Relaxed structures: C2/m MgMoO4(110) on I-42d AgGaSe2(110)

1 cell of MgMoO4(110) on 1 of AgGaSe2(110), with [001] along [1-11]; the film is strained by +1.1% and −2.7% in the plane and +1.1% along its normal. The learned potential PET-MAD placed the film on the substrate, for up to three pairs of terminations. DFT then relaxed up to 6 Å on each side of the interface, with the rest of the substrate held and the rest of the film rigid, and the same atoms of each slab alone.

The interface (11 Ag, 11 Ga, 12 Mg, 12 Mo, 48 O and 22 Se atoms), relaxed in r2SCAN+rVV10:
116
Lattice="6.9204 0 0 -1.7505 6.6954 0 0 0 56" pbc="T T F"
Se 2.889 6.029 6.695
Se 0 2.494 7.356
Ga 6.448 0.194 7.812
Ag 2.323 3.78 7.801
Ag 2.001 6.541 9.111
Se -0.65 5.835 9.26
Ga 6.018 3.424 9.37
Se 3.772 2.532 9.559
Se 0.272 2.64 11.355
Ag 6.903 0.014 11.5
Ga 2.578 3.335 11.49
Se 2.694 5.754 11.581
Se 3.589 2.408 13.47
Ga 3.46 0 13.6
Ag -0.875 3.348 13.6
Se -0.587 5.961 13.73
Se 2.873 5.961 15.584
Ga 0 0 15.715
Ag 2.585 3.348 15.715
Se 0.129 2.408 15.845
Se -0.746 5.755 17.699
Ag 3.46 0 17.829
Ga -0.875 3.348 17.829
Se 3.748 2.614 17.959
Se 0.288 2.614 19.814
Ag 0 0 19.944
Ga 2.585 3.348 19.944
Se 2.714 5.755 20.074
Se 3.589 2.408 21.929
Ga 3.46 0 22.059
Ag -0.875 3.348 22.059
Se -0.587 5.961 22.189
Se 2.9 5.891 24.02
Ag 2.544 3.252 24.229
Ga -1.746 6.683 24.165
Se 0.056 2.391 24.307
Se -0.585 5.743 26.068
Ga 5.938 3.379 26.265
Ag 1.993 6.644 26.345
Se 3.675 2.598 26.545
Ag 4.677 6.656 27.784
Se 0.181 2.531 28.169
Ga 2.369 3.487 28.397
Se 2.51 5.798 28.762
O 2.431 2.681 30.225
O 0.533 0.455 30.878
Mg 0.394 2.575 30.932
O 5.363 2.017 30.956
O 0.211 4.588 31.015
Mg 3.703 6.58 31.181
O 4.161 4.525 31.316
O 3.431 0.32 31.424
Mo 3.837 2.821 31.428
Mo 0.121 6.212 31.651
O 0.586 2.736 32.954
O 3.434 2.477 33.081
O 3.881 6.421 33.181
O -0.193 6.225 33.365
Mo 0.301 2.823 34.672
Mo 3.537 6.023 34.833
O 5.63 2.164 35.003
O 3.268 4.311 35.016
Mg 3.633 2.29 35.121
O 3.755 0.171 35.239
O 0.307 4.439 35.287
Mg 0.035 6.431 35.356
O 1.621 1.883 35.543
O 4.988 6.353 35.843
O 3.742 2.126 37.218
O 0.191 6.589 37.516
Mg 1.786 2.059 37.709
O -0.168 1.661 37.81
O 1.597 4.061 37.864
Mg 5.112 6.2 37.918
O 5.4 4.17 38.043
O 3.116 6.412 37.995
Mo 5.196 2.45 38.236
Mo 1.555 5.714 38.391
O 2.011 2.202 39.724
O 4.891 2.042 39.901
O -1.554 6.034 39.931
O 1.321 5.872 40.109
Mo 1.779 2.363 41.442
Mo 5.061 5.628 41.596
O 0.218 1.666 41.84
O 4.864 3.908 41.788
Mg 5.142 1.873 41.916
O 1.736 4.015 41.969
O 3.501 6.412 42.021
Mg 1.546 6.016 42.124
O 3.143 1.487 42.316
O -0.41 5.957 42.617
O 5.265 1.73 43.992
O 1.713 6.193 44.29
Mg 3.309 1.663 44.482
O 3.084 3.643 44.493
O 1.344 1.22 44.57
Mg -0.282 5.79 44.732
O 4.647 5.94 44.749
O 0.078 3.77 44.818
Mo -0.187 2.056 44.978
Mo 3.073 5.262 45.099
O 3.393 1.896 46.53
O 6.378 1.633 46.622
O 2.85 5.327 46.822
O -0.176 5.616 46.773
Mo 3.263 1.975 48.272
Mo -0.395 5.195 48.457
Mg -0.326 1.445 48.576
O -0.623 3.465 48.648
O 1.667 1.385 48.73
Mg 3.039 5.591 48.789
O 4.631 0.976 48.935
O 3.372 3.606 48.884
O 5.015 6.073 49.016
O 1.1 5.532 49.32

The strained slab of C2/m MgMoO4(110) alone (12 Mg, 12 Mo and 48 O atoms), relaxed in r2SCAN+rVV10:
72
Lattice="6.9204 0 0 -1.7505 6.6954 0 0 0 32" pbc="T T F"
O 2.255 2.544 6.586
O 5.259 2 6.884
O 0.476 0.403 6.961
O -0.026 4.466 7.008
Mg 0.315 2.487 7.12
O 1.685 6.689 7.181
O 3.983 4.6 7.274
Mg 3.679 6.621 7.336
Mo 3.749 2.87 7.454
Mo 0.087 6.094 7.627
O 3.536 2.442 9.136
O 0.517 2.749 9.091
O 3.902 6.454 9.292
O -0.055 6.173 9.367
Mo 0.285 2.827 10.813
Mo 3.537 6.021 10.932
O 3.26 4.308 11.082
O 5.628 2.16 11.171
Mg 3.634 2.29 11.185
O 3.759 0.168 11.334
O 0.293 4.448 11.416
Mg 0.042 6.43 11.404
O 1.632 1.872 11.625
O 4.999 6.342 11.925
O 3.753 2.115 13.3
O 0.202 6.578 13.598
Mg 1.798 2.048 13.791
O -0.157 1.65 13.892
O 1.608 4.05 13.946
Mg 5.123 6.189 14
O 5.411 4.159 14.126
O 3.128 6.401 14.077
Mo 5.207 2.439 14.318
Mo 1.566 5.703 14.473
O 2.022 2.191 15.806
O 4.902 2.03 15.983
O -1.542 6.023 16.013
O 1.332 5.861 16.191
Mo 1.79 2.352 17.524
Mo 5.072 5.617 17.678
O 0.229 1.655 17.922
O 4.875 3.897 17.87
Mg 5.153 1.862 17.998
O 1.747 4.004 18.052
O 3.512 6.4 18.104
Mg 1.558 6.005 18.206
O 3.154 1.476 18.399
O -0.399 5.946 18.699
O 5.276 1.719 20.074
O 1.725 6.182 20.372
Mg 3.32 1.652 20.565
O 3.095 3.631 20.575
O 1.355 1.209 20.653
Mg -0.271 5.779 20.814
O 4.658 5.929 20.832
O 0.089 3.759 20.9
Mo -0.176 2.045 21.061
Mo 3.084 5.251 21.182
O 3.405 1.885 22.612
O 6.39 1.622 22.704
O 2.861 5.316 22.904
O -0.165 5.605 22.855
Mo 3.274 1.964 24.355
Mo -0.384 5.184 24.54
Mg -0.315 1.433 24.659
O -0.612 3.454 24.73
O 1.678 1.374 24.812
Mg 3.05 5.58 24.871
O 4.643 0.965 25.017
O 3.383 3.595 24.966
O 5.027 6.062 25.098
O 1.111 5.521 25.402
